Relaxed surfaces of MoI3 (Pmmn)

Miller indices refer to the conventional cell with roughly a = 6.5 Å, b = 12.3 Å, c = 7.1 Å. A slab's termination, or an adsorbate's site, needn't be the most stable one. Unless it was free, the lattice is the bulk crystal's, which may come from another functional.

A (001) slab (24 I and 8 Mo atoms), relaxed in r2SCAN+rVV10:
32
Lattice="6.5221 0 0 0 12.3597 0 0 0 29.9787" pbc="T T F"
I 1.631 9.27 7.28
I 4.892 7.351 8.486
I 4.892 11.188 8.486
Mo 0.107 9.27 9.597
Mo 3.154 9.27 9.597
I 1.631 7.258 10.748
I 1.631 11.282 10.748
I 1.631 3.09 11.017
I 4.892 9.27 11.816
I 4.892 1.089 12.064
I 4.892 5.091 12.064
Mo 3.369 3.09 13.233
Mo 6.414 3.09 13.233
I 1.631 1.169 14.343
I 1.631 5.011 14.343
I 1.631 9.27 14.428
I 4.892 3.09 15.551
I 4.892 7.349 15.636
I 4.892 11.191 15.636
Mo 0.108 9.27 16.745
Mo 3.153 9.27 16.745
I 1.631 7.269 17.915
I 1.631 11.271 17.915
I 1.631 3.09 18.163
I 4.892 9.27 18.962
I 4.892 1.078 19.231
I 4.892 5.102 19.231
Mo 3.368 3.09 20.382
Mo 6.415 3.09 20.382
I 1.631 1.171 21.492
I 1.631 5.008 21.492
I 4.892 3.09 22.699

A (021) slab (36 I and 12 Mo atoms), relaxed in r2SCAN+rVV10:
48
Lattice="6.5221 0 0 0 18.8814 0 0 0 30.778" pbc="T T F"
I 4.892 1.148 7.285
I 1.631 17.915 8.094
I 1.631 2.798 8.839
Mo 3.367 0.7 9.557
Mo 6.416 0.7 9.557
I 4.892 13.192 9.684
I 1.631 11.031 10.344
I 4.892 17.386 10.301
I 4.892 2.446 11.079
I 1.631 14.97 11.087
I 1.631 0.272 11.735
Mo 0.109 12.784 11.861
Mo 3.152 12.784 11.861
I 4.892 6.535 11.96
I 4.892 10.692 12.594
I 1.631 4.422 12.778
I 4.892 14.466 13.308
I 1.631 8.188 13.512
I 1.631 12.352 14.14
Mo 3.368 6.093 14.236
Mo 6.415 6.093 14.236
I 4.892 18.604 14.365
I 4.892 3.903 14.997
I 1.631 16.435 15.021
I 1.631 1.492 15.781
I 4.892 7.842 15.757
I 1.631 5.672 16.413
Mo 0.107 18.184 16.542
Mo 3.154 18.184 16.542
I 4.892 11.925 16.638
I 4.892 16.088 17.266
I 1.631 9.811 17.47
I 4.892 0.973 18
I 1.631 13.585 18.184
I 1.631 17.741 18.818
Mo 3.37 11.493 18.917
Mo 6.413 11.493 18.917
I 4.892 5.123 19.043
I 1.631 2.949 19.699
I 4.892 9.307 19.691
I 4.892 13.246 20.434
I 1.631 6.89 20.477
I 1.631 11.084 21.094
Mo 0.106 4.695 21.221
Mo 3.155 4.695 21.221
I 4.892 2.597 21.939
I 4.892 6.362 22.684
I 1.631 4.247 23.493

A (010) slab (12 I and 4 Mo atoms), relaxed in r2SCAN+rVV10:
16
Lattice="6.5221 0 0 0 7.1369 0 0 0 24.7797" pbc="T T F"
I 4.892 4.242 7.274
I 1.631 6.493 7.374
I 4.892 0.56 9.296
I 1.631 3.162 9.281
Mo 3.366 5.382 9.292
Mo 6.417 5.382 9.292
I 1.631 6.486 11.217
I 4.892 4.222 11.299
I 1.631 2.915 13.481
I 4.892 0.651 13.563
Mo 0.105 1.755 15.488
Mo 3.156 1.755 15.488
I 4.892 3.974 15.499
I 1.631 6.577 15.483
I 4.892 0.644 17.406
I 1.631 2.895 17.505
